Relaxed structures: amorphous SiO2/HfO2 with an oxide layer of 50% Eu and 50% Lu

Each slab has the added oxide between SiO2 below and HfO2 above. Learned potentials melted, quenched and relaxed it. DFT then relaxed only its middle, for up to 12 steps.

A slab (Eu4Hf24Lu4O108Si24), relaxed in r2SCAN:
164
Lattice="10.5 0 0 0 10.5 0 0 0 29" pbc="T T F"
O 1.267 0.123 5.216
O 0.49 7.967 5.321
O 6.557 0.323 5.411
O 2.345 2.781 5.388
O 3.813 0.568 5.528
O 9.202 10.196 5.457
O 9.549 5.747 5.709
Si 2.338 1.19 5.846
O 5.148 8.707 5.817
Si 0.176 9.542 5.789
O 1.743 5.409 5.874
O 7.135 4.186 6.035
O 4.388 4.452 6.102
Si 0.481 6.482 6.107
O 7.004 6.656 6.13
Si 5.132 10.328 6.074
Si 2.765 4.144 6.244
Si 7.849 10.387 6.342
Si 8.097 5.47 6.41
Si 6.256 7.944 6.749
Si 5.749 4.013 6.925
O 7.51 8.94 7.013
O 1.971 1.234 7.429
O 0.181 9.492 7.403
O 5.652 2.505 7.479
O 7.8 0.941 7.603
O 5.297 0.058 7.699
O 0.517 6.892 7.681
O 2.685 3.723 7.814
O 8.501 5.274 7.985
O 5.387 7.601 8.079
Si 6.307 1.23 8.251
O 5.978 4.854 8.316
Si 0.326 8.301 8.471
Si 2.272 2.344 8.559
O 1.95 8.659 8.916
Si 7.324 5.293 9.13
O 0.902 2.331 9.433
O 3.466 1.944 9.559
Si 5.272 7.11 9.608
O 6.525 1.278 9.812
O 6.88 6.711 9.866
O 10.062 8.233 9.894
O 7.73 4.21 10.241
O 4.504 5.863 10.31
O 4.352 8.33 10.323
Si 2.737 8.845 10.297
O 3.058 10.313 10.913
Si 0.607 2.491 11.026
Si 3.331 1.412 11.112
O 0.152 4.053 11.119
Si 6.322 1.302 11.405
O 1.756 8.142 11.398
Si 0.104 8.011 11.487
O 10.031 1.534 11.718
O 4.816 1.754 11.662
O 2.068 2.202 11.763
Si 7.374 3.974 11.805
Si 4.665 5.538 11.92
O 10.182 6.496 11.895
O 7.362 2.361 12.091
O 5.929 4.529 12.148
O 6.775 10.411 12.091
Si 10.091 4.952 12.331
O 3.348 4.807 12.417
O 9.924 9.094 12.473
O 8.526 4.647 12.697
O 5.048 6.847 12.802
Eu 4.868 9.125 12.774
Lu 8.843 0.331 12.86
O 3.604 0.459 13.394
O 0.363 4.339 13.636
O 1.587 6.744 13.826
Hf 2.303 4.833 14.088
O 3.508 8.668 14.5
Si 3.015 1.336 14.571
O 3.48 2.935 14.559
O 6.094 8.759 14.664
Si 2.515 7.472 14.912
O 9.209 0.738 14.966
O 1.446 1.074 14.992
O 3.438 6.099 15.249
Eu 5.608 6.544 15.278
O 6.39 1.193 15.416
Eu 0.01 2.816 15.466
O 6.181 4.393 15.733
Lu 0.239 9.727 15.751
O 1.608 4.322 15.922
O 3.827 0.93 15.979
Hf 5.203 2.733 15.999
Hf 4.902 9.595 16.048
O 1.64 8.108 16.117
Hf 7.881 0.914 16.716
O 8.777 2.813 16.761
O 4.54 7.809 16.8
O 8.922 9.441 16.877
O 6.471 9.818 17.393
O 6.54 6.456 17.521
O 6.438 2.434 17.626
O 3.874 3.137 17.623
O 8.998 6.358 17.612
O 0.871 10.237 17.578
O 0.972 2.694 17.697
Lu 7.663 4.513 17.663
O 3.428 9.699 17.749
Hf 2.229 4.46 17.821
Lu 2.515 1.107 17.939
O 1.226 6.245 17.86
Hf 7.885 8.031 17.95
Hf 2.718 7.759 18.099
O 3.696 5.776 18.266
O 9.189 1.004 18.854
O 9.229 4.392 19.208
Hf 10.302 6.257 19.198
Hf 5.335 6.415 19.227
Hf 5.342 2.588 19.33
Hf 10.277 2.67 19.313
Eu 5.116 9.839 19.267
Hf 10.411 9.902 19.277
O 3.922 1.257 19.448
O 9.293 8.16 19.364
O 6.27 4.539 19.546
O 4.025 7.883 19.606
O 6.673 7.985 19.65
O 1.315 8.165 19.624
O 1.303 4.419 19.695
O 1.164 1.042 19.799
O 6.543 1.122 19.845
O 0.134 2.799 21.388
O 5.38 2.805 21.393
O 0.125 6.303 21.392
O 5.377 6.299 21.378
O 0.127 9.793 21.393
O 5.38 9.794 21.386
O 2.658 2.797 21.587
O 7.906 2.801 21.581
O 2.651 6.298 21.58
O 7.904 6.301 21.59
O 2.655 9.797 21.581
O 7.905 9.802 21.594
Hf 1.542 1.047 21.872
Hf 6.793 1.051 21.877
Hf 1.541 4.548 21.871
Hf 6.79 4.551 21.871
Hf 1.537 8.048 21.875
Hf 6.792 8.05 21.872
Hf 4.126 2.798 22.976
Hf 9.377 2.801 22.97
Hf 4.128 6.298 22.963
Hf 9.375 6.3 22.979
Hf 4.126 9.795 22.969
Hf 9.378 9.799 22.98
O 0.171 1.05 23.343
O 5.419 1.047 23.344
O 0.17 4.551 23.343
O 5.42 4.555 23.344
O 5.419 8.045 23.339
O 2.98 1.046 23.4
O 8.231 1.057 23.405
O 2.979 4.549 23.397
O 8.229 4.548 23.4
O 2.979 8.048 23.396
O 0.169 8.05 23.353
O 8.228 8.051 23.405

A slab (Eu4Hf24Lu4O108Si24), relaxed in r2SCAN:
164
Lattice="10.5 0 0 0 10.5 0 0 0 29" pbc="T T F"
O 7.506 3.908 5.038
O 5.923 6.235 5.228
O 10.264 2.8 5.315
Si 8.931 3.667 5.824
Si 6.281 4.722 5.799
O 1.143 0.468 5.945
O 4.933 3.802 5.871
O 3.517 6.931 5.857
O 5.306 8.948 5.87
O 2.437 2.69 5.952
O 9.44 5.187 6.134
Si 5.055 7.336 6.093
O 4.754 1.205 6.163
Si 0.943 2.064 6.231
O 1.452 8.335 6.351
Si 3.985 2.627 6.5
O 1.377 5.684 6.676
Si 4.836 10.209 6.828
Si 2.263 7.018 6.86
Si 1.723 9.815 6.93
O 8.547 2.899 7.207
O 6.855 5.044 7.288
O 3.308 9.922 7.255
Si 10.419 5.594 7.355
O 5.298 7.05 7.68
O 0.447 2.175 7.8
O 3.798 2.827 8.105
O 10.167 6.987 8.132
O 5.816 10.239 8.134
Si 6.586 6.3 8.273
O 7.691 7.498 8.338
Si 9.658 3 8.385
O 2.628 7.058 8.44
O 1.031 9.946 8.352
O 10.247 4.505 8.537
Si 9.086 7.595 9.168
O 3.805 0.871 9.718
O 9.038 2.364 9.712
Si 3.665 2.499 9.674
Si 5.148 10.43 9.667
O 6.491 5.688 9.783
O 9.714 8.941 9.797
Si 0.744 9.521 9.864
Si 2.394 6.945 10.03
O 2.331 3.247 10.232
O 1.414 5.691 10.294
O 4.602 9.023 10.301
O 5.022 3.001 10.472
O 8.834 6.654 10.468
O 1.726 8.357 10.485
O 6.254 0.621 10.634
O 0.855 0.305 10.785
Si 7.325 6.375 11.026
O 3.752 6.688 11.024
Si 1.357 4.261 11.076
Si 9.068 2.646 11.306
Si 5.949 2.026 11.429
O 10.261 3.85 11.383
O 6.385 7.608 11.502
Si 4.798 7.949 11.515
O 7.444 2.675 11.725
O 9.732 1.534 12.225
Si 0.739 0.825 12.326
O 7.594 5.416 12.269
O 2.129 1.736 12.466
O 1.927 4.587 12.54
O 4.947 1.645 12.678
O 4.367 8.011 13.079
Lu 3.479 5.779 13.351
O 0.553 10.186 13.422
Si 3.464 1.804 13.461
O 5.784 4.75 13.91
Si 7.343 5.189 13.873
O 1.924 6.915 14.097
O 3.598 3.246 14.234
O 8.532 4.14 14.243
Eu 0.297 4.551 14.252
Lu 2.012 9.111 14.39
O 3.129 0.612 14.515
O 0.115 2.404 14.553
O 7.523 6.557 14.773
Eu 5.535 7.873 15.328
O 4.036 5.873 15.452
Eu 8.782 2.007 15.579
Hf 4.887 4.028 15.737
O 0.483 8.634 15.907
O 3.459 8.581 16.045
Eu 1.681 1.801 16.113
O 10.473 5.98 16.11
Lu 9.023 7.523 16.129
O 6.711 3.373 16.191
O 1.353 4.012 16.163
O 7.286 8.972 16.172
Lu 1.984 6.825 16.261
O 10.406 0.779 16.741
O 3.792 2.865 16.836
O 9.143 3.334 17.328
Hf 0.143 4.585 17.724
O 5.442 7.763 17.716
O 2.303 0.182 17.776
O 5.295 4.919 17.824
Hf 0.341 9.65 17.827
O 8.699 5.869 17.861
O 5.358 10.385 17.9
O 2.095 5.566 18.046
Hf 7.302 4.073 18.054
O 1.835 8.165 18.063
O 9.055 8.595 18.073
Hf 3.715 9.113 18.095
Hf 6.997 9.105 18.216
O 1.489 2.904 18.549
Hf 3.339 3.883 18.477
O 6.772 2.452 18.924
Hf 5.418 6.394 19.424
Hf 5.514 1.117 19.521
Hf 2.07 1.182 19.555
O 3.829 2.358 19.629
Hf 1.865 6.824 19.64
Hf 9.001 6.835 19.609
O 7.101 7.625 19.623
O 3.765 7.667 19.592
O 0.441 0.013 19.714
O 0.108 5.259 19.736
O 7.105 5.089 19.873
O 0.179 7.811 19.925
O 3.662 10.318 19.935
O 7.024 10.283 19.891
O 3.763 5.152 20
O 1.947 1.009 21.597
O 5.448 1.013 21.597
O 8.948 1.008 21.599
O 1.946 6.257 21.581
O 5.443 6.261 21.581
O 8.95 6.257 21.584
O 1.947 3.727 21.782
O 5.448 3.732 21.784
O 8.951 3.727 21.78
O 1.946 8.982 21.789
O 5.448 8.986 21.792
O 8.946 8.982 21.788
Hf 0.199 4.844 22.063
Hf 3.697 4.843 22.063
Hf 7.2 4.843 22.061
Hf 0.197 10.096 22.08
Hf 3.697 10.096 22.079
Hf 7.198 10.097 22.082
Hf 1.947 2.259 23.18
Hf 5.449 2.261 23.179
Hf 8.949 2.261 23.179
Hf 1.946 7.503 23.17
Hf 5.446 7.503 23.17
Hf 8.947 7.505 23.172
O 0.2 6.207 23.54
O 3.695 6.206 23.538
O 7.195 6.209 23.534
O 0.2 0.962 23.556
O 3.698 0.961 23.555
O 7.198 0.964 23.556
O 0.197 3.406 23.598
O 3.696 3.404 23.596
O 7.201 3.406 23.594
O 0.195 8.649 23.602
O 3.695 8.648 23.6
O 7.198 8.649 23.603

A slab (Eu4Hf24Lu4O108Si24), relaxed in r2SCAN:
164
Lattice="10.5 0 0 0 10.5 0 0 0 29" pbc="T T F"
O 0.204 5.249 5.297
O 2.096 7.242 5.43
O 9.776 2.42 5.552
O 7.37 8.236 5.635
O 7.091 1.838 5.697
O 10 7.893 5.652
O 4.869 7.239 5.766
O 8.949 10.359 5.761
Si 0.604 6.722 5.918
Si 10.411 3.842 6.134
Si 8.625 1.405 6.184
Si 8.78 8.806 6.234
O 4.255 3.054 6.302
Si 3.409 7.758 6.275
O 3.461 9.398 6.299
Si 6.324 7.329 6.488
Si 5.748 2.313 6.585
O 1.421 3.504 6.717
O 7.015 5.874 6.677
O 9.135 4.276 7.046
O 5.224 0.851 7.106
Si 2.862 2.906 7.223
Si 3.783 0.12 7.33
O 2.651 1.291 7.293
O 6.499 3.457 7.457
Si 7.624 4.631 7.501
O 0.657 6.54 7.535
O 8.755 1.414 7.827
O 3.221 7.095 7.753
O 8.639 8.682 7.882
O 6.136 8.044 7.951
Si 1.826 6.92 8.576
O 3.176 3.6 8.682
Si 7.291 8.768 8.841
O 3.758 9.966 8.791
O 7.843 4.937 9.065
O 7.026 10.352 9.089
O 1.664 8.418 9.241
Si 8.365 0.89 9.252
O 1.487 5.915 9.818
Si 2.73 9.41 9.938
O 9.504 0.1 10.035
O 7.906 2.264 10.042
Si 3.574 3.115 10.187
Si 8.38 3.866 10.212
O 9.978 4.124 10.212
O 7.424 8.089 10.246
O 4.663 1.952 10.3
O 2.032 0.099 10.743
O 2.126 2.656 10.744
Si 0.346 5.363 10.881
O 4.15 4.396 11.027
O 3.636 8.656 11.04
Eu 5.965 0.534 11.277
Si 1.711 1.399 11.647
O 7.672 4.276 11.595
O 9.849 6.413 11.613
Si 9.677 0.046 11.694
Eu 7.562 6.667 11.819
O 5.004 6.678 11.923
O 0.139 1.355 12.005
O 1.237 4.7 12.05
O 8.16 0.266 12.248
O 10.331 9.239 12.277
Si 4.538 5.172 12.368
Si 4.456 8.185 12.353
O 5.764 9.135 12.435
O 2.636 1.521 12.998
O 6.168 1.458 13.316
O 5.779 4.715 13.273
Hf 7.138 3.207 13.37
Si 1.739 4.854 13.538
O 3.359 5.098 13.481
O 8.095 7.779 13.593
Lu 10.217 7.75 13.698
O 3.67 8.057 13.735
Lu 7.245 9.748 14.048
O 8.858 3.29 14.148
O 1.081 6.112 14.268
O 1.481 3.496 14.392
Si 2.437 2.174 14.489
O 5.335 9.777 15.094
O 3.802 2.695 15.173
O 0.544 9.084 15.159
O 6.45 3.308 15.316
O 1.781 0.995 15.369
O 5.849 6.678 15.378
Lu 5.46 1.364 15.541
Hf 4.395 8.074 15.64
Lu 4.854 4.784 15.667
O 9.597 6.618 15.706
O 7.85 8.972 15.904
O 7.569 0.935 15.98
Si 1.411 10.072 16.039
Eu 8.489 3.007 16.25
O 3.093 6.291 16.167
Hf 7.769 6.999 16.298
Hf 1.008 6.216 16.37
O 2.757 9.183 16.551
O 7.579 5.104 17.042
O 0.541 4.619 17.402
O 5.63 8.328 17.402
Hf 7.215 9.957 17.515
O 0.923 0.022 17.562
O 5.554 0.744 17.581
O 5.157 4.435 17.764
O 0.622 7.575 17.821
O 8.226 7.951 18.149
Hf 2.213 8.759 18.517
O 8.707 0.286 18.566
O 8.642 3.239 18.588
Hf 6.977 4.495 18.849
O 3.336 7.161 18.907
Hf 10.417 0.72 19.216
O 3.381 2.461 19.151
Hf 10.221 4.295 19.227
Hf 4.739 1.133 19.334
Hf 9.74 7.428 19.338
Hf 5.136 7.997 19.29
O 3.689 9.771 19.312
Eu 3.695 4.594 19.361
O 8.725 5.711 19.459
O 0.634 2.545 19.749
O 6.107 2.718 19.786
O 0.773 6.009 19.845
O 5.956 6.103 19.761
O 0.687 9.413 19.809
O 6.251 9.64 19.755
O 4.838 0.838 21.416
O 10.089 0.839 21.415
O 4.838 4.338 21.418
O 10.089 4.337 21.412
O 4.838 7.837 21.414
O 10.088 7.843 21.414
O 2.117 0.842 21.609
O 7.367 0.836 21.614
O 2.117 4.341 21.611
O 7.365 4.335 21.611
O 2.116 7.843 21.606
O 7.366 7.839 21.613
Hf 1.003 2.591 21.897
Hf 6.251 2.585 21.901
Hf 1.002 6.093 21.895
Hf 6.252 6.087 21.899
Hf 0.999 9.592 21.895
Hf 6.252 9.588 21.9
Hf 3.586 0.839 23.001
Hf 8.839 0.837 23.003
Hf 3.588 4.34 23.002
Hf 8.839 4.336 22.998
Hf 3.586 7.841 22.998
Hf 8.838 7.84 23
O 2.441 2.592 23.426
O 4.883 2.588 23.374
O 7.692 2.588 23.428
O 10.134 2.591 23.371
O 2.442 6.093 23.421
O 4.884 6.092 23.374
O 7.694 6.087 23.423
O 10.135 6.092 23.368
O 2.435 9.592 23.425
O 4.877 9.588 23.368
O 7.687 9.588 23.433
O 10.13 9.592 23.37

A slab (Eu4Hf24Lu4O108Si24), relaxed in r2SCAN:
164
Lattice="10.5 0 0 0 10.5 0 0 0 29" pbc="T T F"
O 7.592 0.254 5.128
O 5.003 0.852 5.118
O 8.409 8.034 5.133
O 2.281 0.068 5.404
O 10.147 10.115 5.354
O 7.334 5.437 5.505
O 4.732 4.597 5.568
O 6.743 2.852 5.674
Si 8.635 9.6 5.656
Si 6.46 1.243 5.788
O 2.041 4.934 5.842
Si 3.574 0.929 5.917
O 3.147 2.494 5.871
O 9.927 5.965 5.938
Si 8.407 6.592 5.964
Si 6.264 4.363 6.123
Si 3.355 4.049 6.256
Si 0.918 10.482 6.303
Si 0.693 5.272 6.709
O 0.814 1.424 7.025
O 8.428 9.501 7.265
O 3.861 0.274 7.392
O 6.341 0.931 7.381
O 0.218 3.897 7.374
O 7.872 6.981 7.456
O 0.94 9.397 7.507
O 5.873 8.886 7.572
O 6.105 4.55 7.755
O 3.555 4.084 7.882
O 1.153 6.205 7.937
Si 7.405 8.448 7.96
Si 5.293 10.36 8.033
Si 0.314 2.493 8.115
O 9.287 2.164 8.508
Si 4.897 4.13 8.796
Si 1.022 9.316 9.133
O 1.298 2.571 9.389
Si 1.02 6.524 9.515
O 7.636 8.311 9.549
O 1.777 7.984 9.614
O 5.295 0.035 9.671
O 10.011 9.318 9.707
O 1.766 0.072 9.849
O 9.919 6.743 9.837
O 5.063 2.913 9.893
Si 8.832 1.69 10.004
O 4.718 5.238 10.045
O 7.761 0.49 10.258
Si 9.097 8.082 10.278
Si 1.207 1.421 10.527
O 1.722 5.515 10.516
O 8.171 3.039 10.631
O 10.131 1.317 10.915
Si 6.278 0.298 10.96
Si 4.902 4.029 11.13
O 2.042 1.797 11.831
O 8.833 8.149 11.836
O 6.302 1.681 11.936
Si 7.286 3.004 11.956
O 6.237 4.239 12.017
O 6.024 9.694 12.132
O 3.733 3.799 12.22
Lu 2.236 5.812 12.462
O 1.174 7.527 12.748
Si 2.511 2.846 12.952
O 8.249 3.147 13.25
O 1.562 4.039 13.415
Eu 8.039 9.216 13.431
Lu 4.637 8.726 13.724
O 3.691 6.751 13.931
O 3.242 1.956 14.093
O 6.505 7.735 14.084
Si 1.119 8.415 14.058
O 2.506 9.321 14.248
O 10.208 9.233 14.289
Si 7.832 3.344 14.803
O 6.681 4.569 14.927
O 6.966 2.016 15.143
Eu 4.883 3.009 15.063
O 5.101 10.148 15.29
O 1.01 7.472 15.441
O 8.743 6.859 15.463
Hf 6.736 6.5 15.556
O 9.057 3.677 15.763
O 8.092 9.837 15.772
Lu 2.801 6.386 15.862
Eu 2.823 0.292 15.95
O 3.302 4.263 15.968
O 1.355 2.156 16.177
Hf 9.848 8.701 16.357
Hf 6.537 0.469 16.515
O 5.198 7.281 16.493
Si 1.957 3.575 16.624
O 0.972 4.867 16.593
Hf 9.514 5.449 16.632
O 0.8 9.983 16.685
O 4.81 1.869 16.956
Eu 10.089 1.193 17.518
O 7.627 5.648 17.527
O 7.771 1.747 17.783
O 2.932 6.987 17.822
O 10.038 7.032 17.759
O 3.397 9.694 17.945
O 9.117 9.619 18.095
O 2.487 3.204 18.154
O 6.164 9.938 18.213
Hf 4.828 8.174 18.287
O 10.062 3.069 18.82
Lu 4.488 2.678 18.986
O 4.924 6.07 19.026
O 1.088 1.008 19.32
O 6.316 3.73 19.322
O 6.621 7.829 19.285
Hf 6.859 5.809 19.431
Hf 8.108 2.804 19.47
Hf 7.771 9.57 19.491
O 1.069 5.153 19.618
Hf 2.949 6.234 19.611
Hf 2.306 9.923 19.583
Hf 10.364 6.771 19.677
Hf 1.361 3.083 19.789
O 1.262 8.061 19.762
O 3.623 1.052 20.112
O 8.645 4.814 20.099
O 3.75 8.154 20.12
O 8.54 0.956 20.166
O 3.417 4.277 20.174
O 8.895 8 20.225
O 2.232 2.795 21.744
O 2.229 6.299 21.748
O 2.228 9.79 21.744
O 7.481 2.799 21.755
O 7.476 6.301 21.761
O 7.475 9.794 21.757
O 4.761 2.794 21.945
O 10.008 2.796 21.949
O 4.759 6.295 21.942
O 10.005 6.296 21.949
O 4.757 9.792 21.95
O 10.004 9.792 21.953
Hf 3.647 1.043 22.227
Hf 8.896 1.044 22.239
Hf 3.645 4.544 22.227
Hf 8.893 4.545 22.242
Hf 3.642 8.043 22.23
Hf 8.889 8.044 22.244
Hf 0.986 2.792 23.332
Hf 6.23 2.793 23.339
Hf 0.98 6.293 23.335
Hf 6.225 6.293 23.342
Hf 0.984 9.79 23.334
Hf 6.229 9.792 23.342
O 2.279 1.041 23.698
O 7.525 1.046 23.71
O 2.279 4.54 23.701
O 7.525 4.541 23.716
O 2.279 8.046 23.708
O 7.525 8.048 23.722
O 5.083 1.045 23.761
O 10.338 1.044 23.762
O 5.082 4.546 23.759
O 10.338 4.546 23.763
O 5.082 8.04 23.761
O 10.336 8.041 23.766

A slab (Eu4Hf24Lu4O108Si24), relaxed in r2SCAN:
164
Lattice="10.5 0 0 0 10.5 0 0 0 29" pbc="T T F"
O 1.678 7.81 5.286
O 2.26 10.498 5.518
O 1.025 2.388 5.728
O 1.518 5.007 5.783
O 9.948 6.637 5.751
O 4.038 8.484 5.938
Si 2.509 8.99 6.044
O 7.526 5.428 6.057
Si 1.042 6.544 6.067
Si 2.102 1.363 6.393
O 3.497 2.172 6.383
O 5.216 6.1 6.418
O 5.687 0.768 6.543
O 5.747 3.474 6.458
Si 0.705 3.779 6.503
O 9.637 4.157 6.476
Si 9.001 5.64 6.605
Si 6.244 4.941 6.904
Si 4.938 7.596 6.946
Si 4.978 2.168 6.998
O 6.199 8.6 7.218
O 2.074 9.091 7.596
O 1.365 6.654 7.666
Si 6.011 10.142 7.685
O 1.629 1.094 7.942
O 0.963 3.523 8.105
O 8.922 6.267 8.097
O 4.189 7.248 8.314
O 7.383 0.137 8.352
O 9.574 1.588 8.402
O 6.573 4.87 8.511
O 4.911 2.234 8.641
Si 1.471 7.997 8.591
Si 0.591 2.062 8.745
O 4.709 10.22 8.71
O 10.448 8.305 9.018
Si 8.236 1.189 9.22
O 7.476 2.609 9.363
Si 9.337 7.16 9.376
Si 4.64 1.009 9.703
Si 6.776 3.963 9.872
Si 3.915 7.238 9.905
O 2.422 7.96 9.917
O 7.973 7.809 9.991
O 0.747 1.954 10.322
O 3.21 0.973 10.407
O 10.114 6.272 10.521
O 5.284 7.95 10.523
O 8.41 0.607 10.72
O 3.718 5.89 10.7
O 5.76 0.909 10.856
O 5.559 3.848 10.884
O 7.926 4.694 10.867
Si 6.787 8.016 11.079
Si 1.873 1.238 11.229
Si 7.077 0.454 11.689
O 1.203 10.396 11.823
Si 0.136 6.246 12.037
O 6.958 9.349 11.954
O 2.232 2.447 12.243
O 7.075 6.847 12.228
Lu 4.431 4.883 12.287
Si 7.783 5.342 12.32
O 1.23 5.069 12.357
O 0.577 7.72 12.542
O 9.306 5.681 12.944
O 7.336 1.248 13.034
Si 1.081 9.259 13.013
Si 1.648 3.661 13.132
O 6.818 4.758 13.494
O 4.529 6.568 13.527
O 2.51 9.171 13.71
O 3.031 4.056 13.912
O 0.4 3.129 13.986
O 10.403 9.835 13.992
Eu 9.206 1.419 14.098
Lu 6.352 6.75 14.465
Eu 3.201 7.633 15.002
O 8.53 3.104 15.341
Eu 9.877 4.776 15.283
O 7.783 8.398 15.413
O 5.244 8.513 15.493
O 4.838 2.725 15.789
Lu 6.678 3.821 15.889
O 1.594 5.154 15.885
O 7.902 5.746 15.925
O 1.036 7.663 15.874
Lu 9.821 8.999 15.87
O 8.746 0.407 15.976
Hf 3.334 4.029 15.979
O 4.836 5.494 15.969
Si 6.55 8.737 16.384
O 2.684 2.472 17.392
O 6.561 9.989 17.438
Eu 4.748 1.166 17.45
O 6.854 2.248 17.543
Hf 1.236 6.504 17.489
O 3.202 7.447 17.501
O 6.514 7.513 17.548
O 9.768 7.529 17.609
O 10.2 2.204 17.724
O 10.006 5.023 17.657
O 2.916 10.263 17.709
O 3.155 4.961 17.843
O 10.308 10.097 17.759
Hf 8.503 1.075 17.868
O 6.528 4.877 17.905
Hf 8.26 6.179 18.012
Hf 4.787 6.165 18.083
Hf 1.335 1.02 18.194
O 4.771 2.537 19.196
O 1.297 7.762 19.179
Hf 3.074 8.874 19.17
Hf 6.615 3.45 19.322
Hf 3.001 3.617 19.329
Hf 10.132 3.658 19.263
Hf 10.014 8.777 19.283
Hf 6.49 8.897 19.335
O 4.822 7.7 19.439
O 8.405 2.476 19.491
O 8.188 7.691 19.487
O 8.287 10.252 19.546
O 1.361 2.404 19.64
O 1.292 4.946 19.692
O 8.369 4.979 19.7
O 4.871 10.208 19.663
O 4.785 5.005 19.776
O 1.344 10.217 19.775
O 3.064 3.821 21.375
O 6.566 3.821 21.377
O 10.066 3.822 21.379
O 3.066 9.071 21.364
O 6.563 9.073 21.365
O 10.066 9.076 21.363
O 3.064 1.097 21.559
O 6.565 1.097 21.563
O 10.065 1.102 21.561
O 3.066 6.345 21.57
O 6.566 6.345 21.569
O 10.066 6.348 21.559
Hf 1.314 10.482 21.846
Hf 4.814 10.481 21.845
Hf 8.315 10.484 21.846
Hf 1.314 5.23 21.859
Hf 4.815 5.231 21.86
Hf 8.316 5.23 21.861
Hf 10.066 7.818 22.946
Hf 3.065 2.563 22.955
Hf 6.565 2.563 22.957
Hf 10.065 2.564 22.959
Hf 3.066 7.819 22.951
Hf 6.566 7.82 22.951
O 1.316 3.856 23.331
O 4.814 3.856 23.33
O 8.314 3.856 23.333
O 1.314 9.109 23.317
O 4.813 9.11 23.318
O 8.312 9.109 23.314
O 1.315 1.414 23.377
O 4.813 1.414 23.375
O 8.315 1.414 23.379
O 1.31 6.669 23.381
O 4.816 6.669 23.384
O 8.319 6.67 23.381

A slab (Eu4Hf24Lu4O108Si24), relaxed in r2SCAN:
164
Lattice="10.5 0 0 0 10.5 0 0 0 29" pbc="T T F"
O 0.426 2.668 5.144
O 5.72 2.302 5.208
O 3.056 2.138 5.266
O 8.345 2.953 5.296
O 6.562 4.777 5.774
Si 6.883 3.196 5.904
Si 9.728 3.36 6.004
Si 4.426 1.811 6.057
Si 1.737 2.535 6.099
O 10.031 4.957 6.129
O 4.343 6.039 6.098
O 3.531 8.483 6.177
O 1.696 6.511 6.277
O 4.562 0.267 6.433
Si 3.181 6.99 6.679
Si 5.746 5.693 6.823
O 1.871 3.975 6.868
Si 0.891 5.282 6.969
O 1.403 1.349 7.175
O 6.633 6.939 7.311
Si 4.098 9.515 7.3
O 4.299 2.592 7.48
O 6.863 2.815 7.499
O 9.836 2.84 7.558
O 9.449 0.381 8.033
Si 0.095 1.511 8.131
O 5.412 4.876 8.184
O 5.341 8.984 8.189
Si 5.512 3.273 8.299
O 3.284 7.019 8.313
O 7.892 8.933 8.361
O 0.522 5.616 8.508
Si 6.588 8.017 8.515
O 2.936 9.624 8.451
Si 8.64 10.091 9.24
Si 2.87 8.249 9.338
O 0.711 1.456 9.61
O 5.543 2.855 9.809
Si 1.014 6.133 9.934
O 6.505 7.244 9.922
O 1.395 7.745 9.865
O 7.473 0.293 10.22
O 9.853 9.713 10.266
O 2.385 5.349 10.355
O 3.664 8.333 10.741
Si 0.261 0.501 10.885
O 10.497 6.117 11.182
Si 5.689 3.53 11.258
O 6.43 4.975 11.359
Si 6.642 6.613 11.415
O 9.714 1.424 11.632
Si 6.74 0.544 11.677
O 4.197 3.849 11.745
Si 2.807 4.641 11.738
O 5.371 10.155 11.65
O 1.492 10.35 11.689
O 6.5 2.254 11.944
O 8.121 6.835 11.991
Si 4.572 8.789 12.042
O 1.658 3.563 12.101
O 5.572 7.501 12.293
Eu 1.355 8.167 12.425
Si 9.463 6.048 12.533
O 2.802 5.786 12.92
O 9.135 4.56 12.958
O 7.483 0.266 13.084
Eu 8.709 2.452 13.12
O 3.531 9.023 13.274
Si 1.731 2.985 13.604
O 10.258 6.951 13.602
O 0.512 1.993 13.949
O 3.123 2.215 13.897
O 0.601 9.42 13.972
Lu 2.167 0.209 14.244
Si 2.714 5.475 14.58
O 1.501 4.273 14.659
Lu 7.276 0.105 15.243
O 3.952 4.694 15.2
O 2.314 6.891 15.21
O 8.547 1.953 15.351
O 6.147 2.298 15.398
Eu 0.225 8.254 15.752
Lu 4.09 2.717 15.943
O 2.218 9.515 16.013
Eu 0.058 2.718 16.122
Lu 4.038 8.163 16.088
O 5.493 9.903 16.129
O 2.113 1.605 16.162
O 8.945 9.705 16.174
O 5.567 6.782 16.271
Si 7.357 2.729 16.472
O 8.616 3.839 16.852
O 7.395 1.315 17.511
O 6.347 3.575 17.608
Hf 2.112 0.264 17.695
Hf 5.425 5.578 17.73
O 0.128 1.249 17.782
O 4.037 1.348 17.771
O 0.344 6.493 17.761
O 3.485 6.669 17.816
O 3.656 4.036 17.869
O 0.381 9.257 17.921
O 0.482 3.941 18.024
O 3.782 9.289 18.007
O 7.424 6.153 18.066
O 7.277 9.245 18.209
Hf 5.53 10.392 18.183
Hf 9.058 10.373 18.159
Hf 9.198 5.299 18.29
Hf 2.05 5.317 18.419
O 2.068 1.537 19.405
Hf 3.878 2.671 19.439
O 5.449 6.76 19.431
Hf 0.263 2.5 19.506
Hf 7.154 2.669 19.467
Hf 7.279 7.721 19.498
Hf 3.705 7.937 19.529
Hf 0.355 7.963 19.5
O 5.646 1.407 19.634
O 8.934 1.502 19.577
O 9.15 6.775 19.716
O 8.98 4.023 19.838
O 1.983 6.691 19.842
O 2.037 9.232 19.947
O 5.444 9.221 19.941
O 9.167 9.275 19.908
O 2.112 4.006 19.975
O 5.527 3.955 19.974
O 0.285 2.848 21.584
O 3.787 2.848 21.581
O 7.295 2.846 21.585
O 0.284 8.1 21.574
O 3.786 8.101 21.575
O 7.29 8.095 21.576
O 0.284 0.127 21.768
O 3.789 0.127 21.77
O 7.288 0.123 21.766
O 0.283 5.374 21.776
O 3.784 5.373 21.778
O 7.287 5.372 21.777
Hf 2.033 4.259 22.067
Hf 5.535 4.261 22.068
Hf 9.035 4.255 22.071
Hf 2.035 9.512 22.054
Hf 5.537 9.509 22.058
Hf 9.036 9.506 22.054
Hf 0.285 1.591 23.164
Hf 3.788 1.595 23.163
Hf 7.288 1.588 23.163
Hf 0.284 6.848 23.16
Hf 3.783 6.848 23.161
Hf 7.286 6.846 23.163
O 2.037 2.886 23.538
O 5.535 2.887 23.538
O 9.036 2.883 23.546
O 2.032 8.14 23.527
O 5.532 8.141 23.533
O 9.036 8.138 23.532
O 2.035 0.445 23.583
O 5.54 0.445 23.586
O 9.034 0.44 23.584
O 2.033 5.699 23.591
O 5.535 5.701 23.59
O 9.033 5.697 23.594
